Relaxed structures from a DFT study of these cases:
- Mo(CO)6 adsorbed on a full inhibitor layer of HCOOH (bound by HCOOH + NH2* → CHO2* + NH3; 4.3 per nm²) on amorphous Si3N4 with 4.3 NH2 and 4.3 NH per nm²
- the reaction [CHO2]* + Mo(CO)6 → [CHO2]Mo(CO)5* + CO at a full inhibitor layer of HCOOH (bound by HCOOH + NH2* → CHO2* + NH3; 4.3 per nm²) on amorphous Si3N4 with 4.3 NH2 and 4.3 NH per nm²
- the reaction Mo(CO)6 → Mo(CO)5* + CO at a full inhibitor layer of HCOOH (bound by HCOOH + NH2* → CHO2* + NH3; 4.3 per nm²) on amorphous Si3N4 with 4.3 NH2 and 4.3 NH per nm²
- the reaction Mo(CO)6 → MoC6O6(NH2)* (in which the surface's Si-N bond parts, with what it took from the surface in brackets) at a full inhibitor layer of HCOOH (bound by HCOOH + NH2* → CHO2* + NH3; 4.3 per nm²) on amorphous Si3N4 with 4.3 NH2 and 4.3 NH per nm²
- Mo(CO)6 adsorbed on a full inhibitor layer of HCOOH (bound by HCOOH + NH2* → CHO2* + NH3; 4.3 per nm²), less one molecule per cell, on amorphous Si3N4 with 4.3 NH2 and 4.3 NH per nm²
- the reaction [CHO2]* + Mo(CO)6 → [CHO2]Mo(CO)5* + CO at a full inhibitor layer of HCOOH (bound by HCOOH + NH2* → CHO2* + NH3; 4.3 per nm²), less one molecule per cell, on amorphous Si3N4 with 4.3 NH2 and 4.3 NH per nm²
- the reaction Mo(CO)6 → Mo(CO)5* + CO at a full inhibitor layer of HCOOH (bound by HCOOH + NH2* → CHO2* + NH3; 4.3 per nm²), less one molecule per cell, on amorphous Si3N4 with 4.3 NH2 and 4.3 NH per nm²
- the reaction Mo(CO)6 → MoC6O6(NH2)* (in which the surface's Si-N bond parts, with what it took from the surface in brackets) at a full inhibitor layer of HCOOH (bound by HCOOH + NH2* → CHO2* + NH3; 4.3 per nm²), less one molecule per cell, on amorphous Si3N4 with 4.3 NH2 and 4.3 NH per nm²

They can include metastable forms and reference structures, such as a clean host or a free molecule. Learned potentials proposed many of the starting structures, and made any amorphous part.

A slab (C11H23MoN41O16Si31), relaxed in r2SCAN+rVV10 with the first 39 atoms held:
123
Lattice="10.7284 0 0 0.5929 10.8538 0 0 0 27.5" pbc="T T F"
H 2.188 4.547 6
H 5.754 2.33 6.18
H 10.494 4.261 6.169
H 3.997 7.335 6.398
H 6.981 8.052 6.417
H 3.483 2.948 6.589
H 6.258 10.457 6.727
H 5.228 4.859 6.786
Si 1.007 4.577 6.898
H 1.956 8.568 7.009
H 10.335 1.802 7.178
N 3.734 6.919 7.282
Si 5.192 1.868 7.478
N 3.711 2.662 7.536
N 8.811 6.255 7.483
H 2.967 10.382 7.474
N 5.474 0.144 7.553
H 8.732 0.884 7.605
H 11.187 8.916 7.608
N 0.959 6.191 7.706
Si 7.428 7.49 7.714
N 8.138 0.096 7.828
Si 4.791 5.75 7.882
Si 2.231 7.385 7.867
N 10.335 8.554 8.019
N 1.193 3.546 8.275
Si 10.277 6.88 8.401
N 3.258 10.443 8.433
Si 10.619 2.415 8.501
N 6.178 6.616 8.522
Si 6.697 0.455 8.707
N 6.376 2.136 8.839
Si 2.889 3.427 8.774
Si 9.291 9.658 8.783
Si 8.696 4.95 8.914
N 7.897 8.588 8.904
N 9.094 3.269 8.985
N 3.942 4.813 9.137
N 2.371 7.853 9.543
Si 2.236 0.796 9.616
N 0.519 1.122 9.603
Si 3.471 9.265 9.633
Si 7.498 3.034 9.829
N 9.799 5.963 9.796
N 7.266 4.739 9.875
N 3.077 2.257 9.983
N 4.976 8.679 10.019
Si 6.638 8.916 10.025
Si 6.398 6.186 10.203
N 7.131 10.529 10.323
N 9.71 10.438 10.359
Si 3.906 5.113 10.823
N 3.338 10.547 10.822
Si 10.544 0.235 11.016
Si 1.951 7.102 11.112
N 7.003 7.572 11.061
N 4.979 6.312 11.208
N 2.275 5.376 11.256
N 7.804 2.474 11.446
Si 10.012 5.765 11.469
Si 8.417 10.319 11.506
Si 3.683 2.483 11.587
N 4.665 3.829 11.608
Si 4.711 7.958 11.626
N 11.092 7.089 11.755
N 10.515 4.144 11.876
N 4.782 1.281 12.102
N 3.03 8.035 12.117
N 0.851 9.701 12.062
Si 4.401 10.749 12.223
N 10.528 1.406 12.306
Si 9.445 2.778 12.292
Si 1.457 4.281 12.344
N 8.828 8.837 12.334
Si 6.469 1.759 12.486
N 2.248 2.758 12.535
N 8.685 6.014 12.515
Si 7.835 7.466 12.516
Si 10.473 8.486 12.526
H 4.9 4.13 12.553
N 5.264 9.308 12.595
N 7.406 0.399 12.878
Si 2.272 9.387 12.964
Si 1.35 1.462 13.223
N 2.422 0.077 13.301
H 8.674 5.481 13.384
H 5.578 9.194 13.551
H 7.808 10.708 13.711
O 6.234 2.809 13.771
O 9.006 3.112 13.849
O 6.829 7.487 13.848
O 1.435 4.981 13.88
O 3.662 5.321 14.056
O 10.529 8.188 14.173
C 2.551 5.34 14.527
N 1.883 8.836 14.598
H 9.126 1.246 14.703
O 0.823 1.821 14.758
C 5.724 2.285 14.916
C 8.846 2.284 14.92
C 6.809 6.668 14.937
O 5.535 1.108 15.069
C 0.734 8.363 15.105
O 7.606 5.808 15.16
H 2.575 9.046 15.307
H 2.324 5.672 15.546
O 2.722 2.664 15.643
H 5.954 6.916 15.577
H 5.522 3.067 15.653
C 1.571 2.352 15.757
O 8.429 2.674 15.963
O 8.088 8.909 16.326
O 10.46 4.92 16.525
H 0.967 2.46 16.662
C 9.114 8.556 16.702
C 10.618 6.026 16.772
Mo 11.012 7.997 17.209
O 3.369 7.312 17.543
C 2.242 7.538 17.486
C 0.741 9.943 17.602
O 0.429 0.186 17.788
C 10.526 7.683 19.17
O 10.25 7.511 20.267

A slab (C5H23N41O10Si31), relaxed in r2SCAN+rVV10 with the first 39 atoms held:
110
Lattice="10.7284 0 0 0.5929 10.8538 0 0 0 25" pbc="T T F"
H 2.188 4.547 6
H 5.754 2.33 6.18
H 10.494 4.261 6.169
H 3.997 7.335 6.398
H 6.981 8.052 6.418
H 3.483 2.948 6.589
H 6.258 10.457 6.727
H 5.228 4.859 6.786
Si 1.007 4.577 6.898
H 1.956 8.568 7.009
H 10.335 1.802 7.179
N 3.734 6.919 7.282
Si 5.192 1.868 7.478
N 3.711 2.662 7.536
N 8.811 6.255 7.483
H 2.967 10.382 7.474
N 5.474 0.144 7.553
H 8.732 0.884 7.606
H 11.187 8.916 7.608
N 0.959 6.191 7.706
Si 7.428 7.49 7.714
N 8.138 0.096 7.828
Si 4.791 5.75 7.882
Si 2.231 7.385 7.867
N 10.335 8.554 8.019
N 1.193 3.546 8.275
Si 10.277 6.88 8.401
N 3.258 10.443 8.433
Si 10.619 2.415 8.501
N 6.178 6.616 8.522
Si 6.697 0.455 8.707
N 6.376 2.136 8.839
Si 2.889 3.427 8.774
Si 9.291 9.658 8.783
Si 8.696 4.95 8.914
N 7.897 8.588 8.904
N 9.094 3.269 8.985
N 3.942 4.813 9.137
N 2.371 7.853 9.543
Si 2.263 0.798 9.614
N 0.541 1.145 9.573
Si 3.479 9.262 9.637
Si 7.495 3.032 9.828
N 9.798 5.959 9.79
N 7.272 4.74 9.889
N 3.089 2.263 9.987
N 4.978 8.646 10.027
Si 6.638 8.917 10.037
Si 6.417 6.197 10.215
N 7.108 10.529 10.341
N 9.648 10.52 10.315
Si 3.927 5.092 10.83
N 3.409 10.562 10.81
Si 10.528 0.258 10.903
Si 1.959 7.071 11.107
N 7.042 7.583 11.084
N 5.002 6.295 11.233
N 2.295 5.339 11.276
N 7.783 2.454 11.444
Si 10.025 5.751 11.461
Si 8.429 10.326 11.51
Si 3.676 2.457 11.602
N 4.665 3.801 11.627
Si 4.695 7.944 11.634
N 0.96 9.679 11.623
N 11.102 7.059 11.743
N 10.506 4.103 11.818
N 3.029 7.996 12.148
N 4.75 1.257 12.169
N 10.481 1.353 12.287
Si 9.428 2.751 12.267
Si 1.437 4.23 12.325
Si 4.375 10.708 12.255
Si 10.633 8.567 12.44
N 8.951 8.853 12.364
Si 6.45 1.731 12.487
N 2.225 2.699 12.539
N 8.733 6.029 12.541
Si 7.925 7.499 12.516
H 4.94 4.108 12.559
N 5.271 9.28 12.607
N 7.391 0.381 12.893
Si 2.133 9.36 12.859
Si 1.292 1.394 13.196
H 8.501 5.339 13.248
N 2.938 10.836 13.316
H 5.573 9.167 13.566
H 7.819 10.683 13.724
O 6.267 2.797 13.759
O 9.008 3.163 13.812
O 1.32 4.921 13.866
O 7.044 7.646 13.946
N 0.855 8.798 13.882
O 3.532 5.086 14.27
O 6.664 5.484 14.498
C 2.382 5.212 14.616
H 0.933 8.139 14.641
O 0.85 1.86 14.723
C 6.556 6.653 14.723
H 9.098 1.382 14.827
C 5.694 2.422 14.916
C 8.842 2.442 14.949
O 5.366 1.289 15.166
H 5.573 3.283 15.582
H 2.076 5.58 15.604
H 6.039 7.073 15.597
H 2.617 1.394 15.681
C 1.743 2.062 15.732
O 8.443 2.938 15.956
O 1.564 2.885 16.576

A slab (C5H23N41O10Si31), relaxed in r2SCAN+rVV10 with the first 39 atoms held:
110
Lattice="10.7284 0 0 0.5929 10.8538 0 0 0 25" pbc="T T F"
H 2.188 4.547 6
H 5.754 2.33 6.18
H 10.494 4.261 6.169
H 3.997 7.335 6.398
H 6.981 8.052 6.418
H 3.483 2.948 6.589
H 6.258 10.457 6.727
H 5.228 4.859 6.786
Si 1.007 4.577 6.898
H 1.956 8.568 7.009
H 10.335 1.802 7.179
N 3.734 6.919 7.282
Si 5.192 1.868 7.478
N 3.711 2.662 7.536
N 8.811 6.255 7.483
H 2.967 10.382 7.474
N 5.474 0.144 7.553
H 8.732 0.884 7.606
H 11.187 8.916 7.608
N 0.959 6.191 7.706
Si 7.428 7.49 7.714
N 8.138 0.096 7.828
Si 4.791 5.75 7.882
Si 2.231 7.385 7.867
N 10.335 8.554 8.019
N 1.193 3.546 8.275
Si 10.277 6.88 8.401
N 3.258 10.443 8.433
Si 10.619 2.415 8.501
N 6.178 6.616 8.522
Si 6.697 0.455 8.707
N 6.376 2.136 8.839
Si 2.889 3.427 8.774
Si 9.291 9.658 8.783
Si 8.696 4.95 8.914
N 7.897 8.588 8.904
N 9.094 3.269 8.985
N 3.942 4.813 9.137
N 2.371 7.853 9.543
Si 2.266 0.797 9.615
N 0.544 1.146 9.571
Si 3.48 9.263 9.639
Si 7.493 3.035 9.827
N 9.799 5.959 9.789
N 7.268 4.74 9.879
N 3.092 2.262 9.988
N 4.978 8.646 10.038
Si 6.638 8.914 10.039
Si 6.415 6.196 10.215
N 7.106 10.528 10.339
N 9.647 10.532 10.308
Si 3.925 5.093 10.829
N 3.416 10.564 10.811
Si 10.529 0.259 10.9
Si 1.953 7.076 11.11
N 7.045 7.579 11.083
N 5 6.295 11.232
N 2.29 5.343 11.267
N 7.779 2.472 11.451
Si 10.022 5.753 11.454
Si 8.43 10.332 11.502
Si 3.672 2.454 11.606
N 4.659 3.799 11.631
Si 4.685 7.941 11.644
N 0.959 9.676 11.615
N 10.508 4.112 11.832
N 11.097 7.057 11.759
N 4.75 1.258 12.18
N 3.021 7.998 12.152
N 10.481 1.358 12.28
Si 9.428 2.755 12.26
Si 1.443 4.235 12.321
N 8.95 8.861 12.348
Si 4.376 10.705 12.262
Si 10.628 8.575 12.449
Si 6.449 1.741 12.493
N 2.215 2.699 12.534
N 8.685 5.991 12.496
Si 7.936 7.499 12.502
H 4.893 4.111 12.572
N 5.271 9.272 12.623
N 7.402 0.393 12.883
Si 2.125 9.366 12.861
Si 1.296 1.396 13.198
H 8.719 5.438 13.345
N 2.936 10.84 13.316
H 5.475 9.127 13.604
H 7.803 10.693 13.707
O 6.242 2.783 13.802
O 9.024 3.174 13.817
O 1.375 4.912 13.876
O 7.029 7.553 13.935
N 0.845 8.826 13.882
O 3.602 5.19 14.129
C 2.475 5.254 14.551
O 0.749 1.778 14.73
H 0.868 8.214 14.683
H 8.916 1.37 14.787
C 5.742 2.268 14.948
C 8.854 2.454 14.946
C 7.694 7.517 15.103
O 5.626 1.09 15.154
O 8.891 7.472 15.2
H 2.221 5.613 15.557
C 1.494 2.245 15.749
O 2.662 2.506 15.688
H 5.471 3.061 15.652
O 8.644 2.98 15.999
H 7.002 7.54 15.954
H 0.869 2.365 16.645

A slab (C11H23MoN41O16Si31), relaxed in r2SCAN+rVV10 with the first 39 atoms held:
123
Lattice="10.7284 0 0 0.5929 10.8538 0 0 0 27.5" pbc="T T F"
H 2.188 4.547 6
H 5.754 2.33 6.18
H 10.494 4.261 6.169
H 3.997 7.335 6.398
H 6.981 8.052 6.417
H 3.483 2.948 6.589
H 6.258 10.457 6.727
H 5.228 4.859 6.786
Si 1.007 4.577 6.898
H 1.956 8.568 7.009
H 10.335 1.802 7.178
N 3.734 6.919 7.282
Si 5.192 1.868 7.478
N 3.711 2.662 7.536
N 8.811 6.255 7.483
H 2.967 10.382 7.474
N 5.474 0.144 7.553
H 8.732 0.884 7.605
H 11.187 8.916 7.608
N 0.959 6.191 7.706
Si 7.428 7.49 7.714
N 8.138 0.096 7.828
Si 4.791 5.75 7.882
Si 2.231 7.385 7.867
N 10.335 8.554 8.019
N 1.193 3.546 8.275
Si 10.277 6.88 8.401
N 3.258 10.443 8.433
Si 10.619 2.415 8.501
N 6.178 6.616 8.522
Si 6.697 0.455 8.707
N 6.376 2.136 8.839
Si 2.889 3.427 8.774
Si 9.291 9.658 8.783
Si 8.696 4.95 8.914
N 7.897 8.588 8.904
N 9.094 3.269 8.985
N 3.942 4.813 9.137
N 2.371 7.853 9.543
Si 2.262 0.796 9.614
N 0.538 1.139 9.568
Si 3.48 9.262 9.638
Si 7.495 3.033 9.823
N 9.802 5.955 9.792
N 7.27 4.739 9.884
N 3.086 2.261 9.985
N 4.977 8.643 10.031
Si 6.637 8.914 10.037
Si 6.417 6.198 10.214
N 7.105 10.528 10.341
N 9.642 10.515 10.321
Si 3.925 5.101 10.827
N 3.412 10.564 10.81
Si 10.529 0.245 10.898
Si 1.952 7.081 11.113
N 7.054 7.579 11.071
N 5.005 6.298 11.238
N 2.293 5.348 11.275
N 7.795 2.457 11.44
Si 10.021 5.755 11.464
Si 8.418 10.325 11.518
Si 3.676 2.459 11.596
N 4.663 3.803 11.614
Si 4.689 7.948 11.643
N 0.957 9.669 11.622
N 10.509 4.11 11.841
N 11.095 7.061 11.755
N 4.751 1.266 12.174
Si 9.441 2.747 12.234
N 3.024 8 12.156
N 10.491 1.351 12.272
Si 1.449 4.238 12.332
Si 4.377 10.711 12.258
N 8.934 8.852 12.382
Si 6.446 1.746 12.487
N 2.229 2.703 12.536
H 4.927 4.109 12.548
N 8.711 6.01 12.527
Si 7.912 7.487 12.515
Si 10.621 8.57 12.456
N 5.274 9.285 12.608
N 7.375 0.387 12.9
Si 2.125 9.366 12.871
Si 1.301 1.397 13.193
H 8.566 5.393 13.321
N 2.939 10.842 13.315
H 5.578 9.163 13.567
O 6.298 2.86 13.729
H 7.778 10.673 13.719
O 9.027 3.082 13.825
O 1.367 4.929 13.873
O 6.956 7.565 13.887
N 0.84 8.826 13.888
O 3.587 5.065 14.242
H 9.199 1.175 14.555
C 2.444 5.217 14.603
O 0.826 1.872 14.705
H 0.88 8.254 14.718
C 8.941 2.206 14.809
C 5.679 2.567 14.891
O 7.135 5.544 14.893
C 6.706 6.662 14.857
O 5.25 1.476 15.164
H 5.633 3.452 15.535
H 2.16 5.608 15.588
H 6.049 7.099 15.62
H 2.571 1.526 15.759
C 1.653 2.132 15.759
O 7.535 9.735 15.829
O 8.571 2.539 15.916
O 10.107 6.061 15.962
C 8.054 10.542 16.478
O 1.362 2.939 16.587
C 9.696 5.415 16.793
O 0.984 10.341 16.925
C 10.159 0.08 17.15
Mo 8.426 1.022 17.622
C 6.626 1.873 18.156
O 5.613 2.296 18.473
C 9.487 2.34 18.837
C 8.848 10.635 19.135
O 10.087 2.999 19.546
O 8.742 9.897 20.013

A slab (C10H23MoN41O15Si31), relaxed in r2SCAN+rVV10 with the first 39 atoms held:
121
Lattice="10.7284 0 0 0.5929 10.8538 0 0 0 27.5" pbc="T T F"
H 2.188 4.547 6
H 5.754 2.33 6.18
H 10.494 4.261 6.169
H 3.997 7.335 6.398
H 6.981 8.052 6.417
H 3.483 2.948 6.589
H 6.258 10.457 6.727
H 5.228 4.859 6.786
Si 1.007 4.577 6.898
H 1.956 8.568 7.009
H 10.335 1.802 7.178
N 3.734 6.919 7.282
Si 5.192 1.868 7.478
N 3.711 2.662 7.536
N 8.811 6.255 7.483
H 2.967 10.382 7.474
N 5.474 0.144 7.553
H 8.732 0.884 7.605
H 11.187 8.916 7.608
N 0.959 6.191 7.706
Si 7.428 7.49 7.714
N 8.138 0.096 7.828
Si 4.791 5.75 7.882
Si 2.231 7.385 7.867
N 10.335 8.554 8.019
N 1.193 3.546 8.275
Si 10.277 6.88 8.401
N 3.258 10.443 8.433
Si 10.619 2.415 8.501
N 6.178 6.616 8.522
Si 6.697 0.455 8.707
N 6.376 2.136 8.839
Si 2.889 3.427 8.774
Si 9.291 9.658 8.783
Si 8.696 4.95 8.914
N 7.897 8.588 8.904
N 9.094 3.269 8.985
N 3.942 4.813 9.137
N 2.371 7.853 9.543
Si 2.263 0.796 9.614
N 0.539 1.139 9.567
Si 3.481 9.262 9.637
Si 7.496 3.033 9.824
N 9.802 5.955 9.792
N 7.27 4.739 9.884
N 3.086 2.261 9.986
N 4.977 8.642 10.03
Si 6.637 8.914 10.037
Si 6.417 6.198 10.214
N 7.104 10.528 10.341
N 9.641 10.517 10.322
Si 3.924 5.101 10.827
N 3.414 10.564 10.809
Si 10.528 0.247 10.897
Si 1.953 7.082 11.113
N 7.054 7.578 11.07
N 5.005 6.298 11.238
N 2.293 5.348 11.279
N 7.795 2.458 11.441
Si 10.021 5.755 11.464
Si 8.417 10.327 11.519
Si 3.674 2.46 11.597
N 4.662 3.804 11.615
Si 4.69 7.948 11.643
N 0.958 9.668 11.616
N 10.508 4.11 11.844
N 11.095 7.061 11.756
N 4.751 1.267 12.174
Si 9.441 2.746 12.238
N 3.025 8.001 12.156
N 10.492 1.351 12.272
Si 1.447 4.239 12.336
Si 4.38 10.711 12.257
N 8.933 8.853 12.382
Si 6.446 1.749 12.488
N 2.228 2.704 12.538
H 4.925 4.109 12.549
N 8.713 6.012 12.528
Si 7.91 7.487 12.514
Si 10.62 8.573 12.452
N 5.276 9.285 12.607
N 7.373 0.389 12.901
Si 2.127 9.368 12.866
Si 1.302 1.396 13.194
H 8.571 5.4 13.327
N 2.942 10.841 13.313
H 5.579 9.161 13.566
O 6.301 2.868 13.726
H 7.771 10.673 13.717
O 9.029 3.072 13.831
O 1.36 4.925 13.882
O 6.947 7.554 13.88
N 0.84 8.834 13.883
O 3.58 5.038 14.258
H 9.21 1.163 14.552
C 2.437 5.186 14.621
O 0.832 1.854 14.712
H 0.883 8.281 14.725
C 8.943 2.19 14.811
C 5.686 2.581 14.892
O 7.213 5.566 14.936
C 6.734 6.662 14.872
O 5.245 1.496 15.166
H 5.656 3.465 15.538
H 2.154 5.55 15.617
H 6.051 7.086 15.618
H 2.602 1.483 15.719
C 1.663 2.055 15.778
O 7.468 9.731 15.796
O 8.562 2.512 15.918
C 8.011 10.518 16.45
O 1.356 2.783 16.67
O 0.947 10.273 16.886
C 10.128 0.019 17.119
Mo 8.405 0.972 17.605
C 6.612 1.824 18.159
O 5.603 2.246 18.488
C 9.475 2.271 18.83
C 8.824 10.566 19.102
O 10.068 2.936 19.539
O 8.713 9.815 19.968

A slab (C10H24MoN42O14Si31), relaxed in r2SCAN+rVV10 with the first 39 atoms held:
122
Lattice="10.7284 0 0 0.5929 10.8538 0 0 0 27.5" pbc="T T F"
H 2.188 4.547 6
H 5.754 2.33 6.18
H 10.494 4.261 6.169
H 3.997 7.335 6.398
H 6.981 8.052 6.417
H 3.483 2.948 6.589
H 6.258 10.457 6.727
H 5.228 4.859 6.786
Si 1.007 4.577 6.898
H 1.956 8.568 7.009
H 10.335 1.802 7.178
N 3.734 6.919 7.282
Si 5.192 1.868 7.478
N 3.711 2.662 7.536
N 8.811 6.255 7.483
H 2.967 10.382 7.474
N 5.474 0.144 7.553
H 8.732 0.884 7.605
H 11.187 8.916 7.608
N 0.959 6.191 7.706
Si 7.428 7.49 7.714
N 8.138 0.096 7.828
Si 4.791 5.75 7.882
Si 2.231 7.385 7.867
N 10.335 8.554 8.019
N 1.193 3.546 8.275
Si 10.277 6.88 8.401
N 3.258 10.443 8.433
Si 10.619 2.415 8.501
N 6.178 6.616 8.522
Si 6.697 0.455 8.707
N 6.376 2.136 8.839
Si 2.889 3.427 8.774
Si 9.291 9.658 8.783
Si 8.696 4.95 8.914
N 7.897 8.588 8.904
N 9.094 3.269 8.985
N 3.942 4.813 9.137
N 2.371 7.853 9.543
Si 2.261 0.796 9.615
N 0.537 1.141 9.571
Si 3.481 9.263 9.635
Si 7.496 3.031 9.843
N 9.803 5.955 9.792
N 7.27 4.74 9.883
N 3.09 2.255 9.984
N 4.976 8.638 10.028
Si 6.636 8.913 10.033
Si 6.418 6.195 10.212
N 7.097 10.526 10.337
N 9.639 10.517 10.321
Si 3.926 5.099 10.827
N 3.414 10.562 10.812
Si 10.52 0.262 10.903
Si 1.95 7.077 11.105
N 7.061 7.577 11.067
N 5.009 6.297 11.241
N 2.29 5.348 11.265
N 7.805 2.482 11.47
Si 10.023 5.75 11.461
Si 8.409 10.336 11.51
Si 3.687 2.451 11.599
N 4.662 3.796 11.586
Si 4.682 7.944 11.635
N 0.947 9.681 11.626
N 11.094 7.06 11.755
N 10.511 4.115 11.858
N 3.019 7.999 12.147
N 4.749 1.264 12.224
N 10.496 1.357 12.285
Si 9.434 2.749 12.271
Si 1.453 4.237 12.321
Si 4.379 10.712 12.26
Si 10.622 8.571 12.447
N 8.934 8.858 12.395
N 2.227 2.706 12.524
H 5.02 4.048 12.506
N 8.703 6.003 12.518
Si 7.922 7.488 12.502
Si 6.456 1.793 12.584
N 5.268 9.276 12.605
N 7.391 0.395 12.884
Si 2.127 9.367 12.851
Si 1.314 1.402 13.187
H 8.643 5.425 13.35
N 2.935 10.835 13.315
H 5.57 9.152 13.561
H 7.84 10.686 13.709
N 6.174 2.821 13.892
O 9.033 3.094 13.856
O 1.404 4.914 13.882
O 6.964 7.562 13.893
N 0.858 8.798 13.888
O 3.615 5.317 14.128
H 6.807 3.501 14.282
H 5.311 2.751 14.412
C 2.485 5.314 14.547
H 0.971 8.082 14.591
H 9.045 1.215 14.676
O 0.81 1.824 14.723
C 6.583 6.603 14.755
C 8.966 2.278 14.937
O 7.1 5.529 14.882
H 5.729 6.943 15.357
O 9.872 6.736 15.488
O 2.797 2.4 15.629
H 2.212 5.657 15.557
O 6.705 10.194 15.592
C 1.608 2.259 15.711
O 8.82 2.703 16.044
C 9.427 7.476 16.237
C 7.449 9.695 16.307
H 1.01 2.478 16.605
O 11.119 10.775 16.916
C 10.248 10.08 17.155
Mo 8.711 8.792 17.634
C 7.202 7.482 18.11
O 6.351 6.765 18.361
C 9.919 7.885 19.033
C 8.07 10.116 19.079
O 10.587 7.377 19.805
O 7.726 10.843 19.884

A slab (C10H24MoN42O14Si31), relaxed in r2SCAN+rVV10 with the first 39 atoms held:
122
Lattice="10.7284 0 0 0.5929 10.8538 0 0 0 27.5" pbc="T T F"
H 2.188 4.547 6
H 5.754 2.33 6.18
H 10.494 4.261 6.169
H 3.997 7.335 6.398
H 6.981 8.052 6.417
H 3.483 2.948 6.589
H 6.258 10.457 6.727
H 5.228 4.859 6.786
Si 1.007 4.577 6.898
H 1.956 8.568 7.009
H 10.335 1.802 7.178
N 3.734 6.919 7.282
Si 5.192 1.868 7.478
N 3.711 2.662 7.536
N 8.811 6.255 7.483
H 2.967 10.382 7.474
N 5.474 0.144 7.553
H 8.732 0.884 7.605
H 11.187 8.916 7.608
N 0.959 6.191 7.706
Si 7.428 7.49 7.714
N 8.138 0.096 7.828
Si 4.791 5.75 7.882
Si 2.231 7.385 7.867
N 10.335 8.554 8.019
N 1.193 3.546 8.275
Si 10.277 6.88 8.401
N 3.258 10.443 8.433
Si 10.619 2.415 8.501
N 6.178 6.616 8.522
Si 6.697 0.455 8.707
N 6.376 2.136 8.839
Si 2.889 3.427 8.774
Si 9.291 9.658 8.783
Si 8.696 4.95 8.914
N 7.897 8.588 8.904
N 9.094 3.269 8.985
N 3.942 4.813 9.137
N 2.371 7.853 9.543
Si 2.266 0.796 9.616
N 0.543 1.146 9.573
Si 3.484 9.263 9.637
Si 7.495 3.031 9.838
N 9.8 5.958 9.791
N 7.27 4.739 9.882
N 3.093 2.257 9.985
N 4.979 8.639 10.033
Si 6.64 8.911 10.039
Si 6.415 6.193 10.214
N 7.099 10.527 10.339
N 9.642 10.536 10.313
Si 3.922 5.098 10.824
N 3.424 10.565 10.811
Si 10.526 0.26 10.901
Si 1.949 7.08 11.108
N 7.057 7.571 11.075
N 5.003 6.294 11.235
N 2.289 5.348 11.268
N 7.805 2.476 11.463
Si 10.023 5.756 11.455
Si 8.416 10.35 11.505
Si 3.686 2.449 11.6
N 4.661 3.795 11.585
Si 4.679 7.939 11.639
N 0.957 9.677 11.612
N 10.512 4.116 11.844
N 11.093 7.063 11.759
N 4.751 1.264 12.227
N 3.018 7.995 12.153
N 10.495 1.358 12.29
Si 9.436 2.751 12.252
Si 1.45 4.236 12.319
Si 4.386 10.705 12.263
Si 10.62 8.582 12.446
N 8.941 8.873 12.359
N 2.225 2.704 12.527
H 5 4.069 12.504
N 8.691 5.998 12.509
Si 7.933 7.505 12.5
Si 6.454 1.79 12.577
N 5.273 9.264 12.611
N 7.402 0.405 12.892
Si 2.124 9.365 12.857
Si 1.316 1.396 13.187
N 2.939 10.832 13.314
H 8.792 5.499 13.386
H 5.481 9.117 13.589
H 7.846 10.683 13.709
O 9.021 3.145 13.826
N 6.179 2.822 13.894
O 1.384 4.914 13.879
O 6.995 7.536 13.917
N 0.84 8.831 13.881
O 3.612 5.168 14.153
H 5.277 2.842 14.348
H 6.817 3.51 14.255
C 2.48 5.259 14.556
O 0.825 1.803 14.741
H 0.868 8.21 14.675
H 9.058 1.344 14.811
C 8.941 2.424 14.961
C 7.607 7.47 15.108
O 8.8 7.44 15.26
O 5.861 10.609 15.303
O 2.859 2.238 15.622
H 2.217 5.646 15.551
C 1.666 2.136 15.73
H 6.876 7.444 15.928
O 8.738 2.953 16.017
C 5.466 0.257 16.316
H 1.11 2.311 16.661
O 5.968 4.001 16.875
C 5.976 2.95 17.314
O 8.97 0.387 17.636
C 7.878 0.671 17.803
Mo 5.878 1.054 18.139
C 3.883 1.364 18.5
O 2.774 1.522 18.722
C 6.291 10.041 18.951
O 6.173 8.988 19.381
C 6.361 1.831 19.99
O 6.633 2.251 21.014
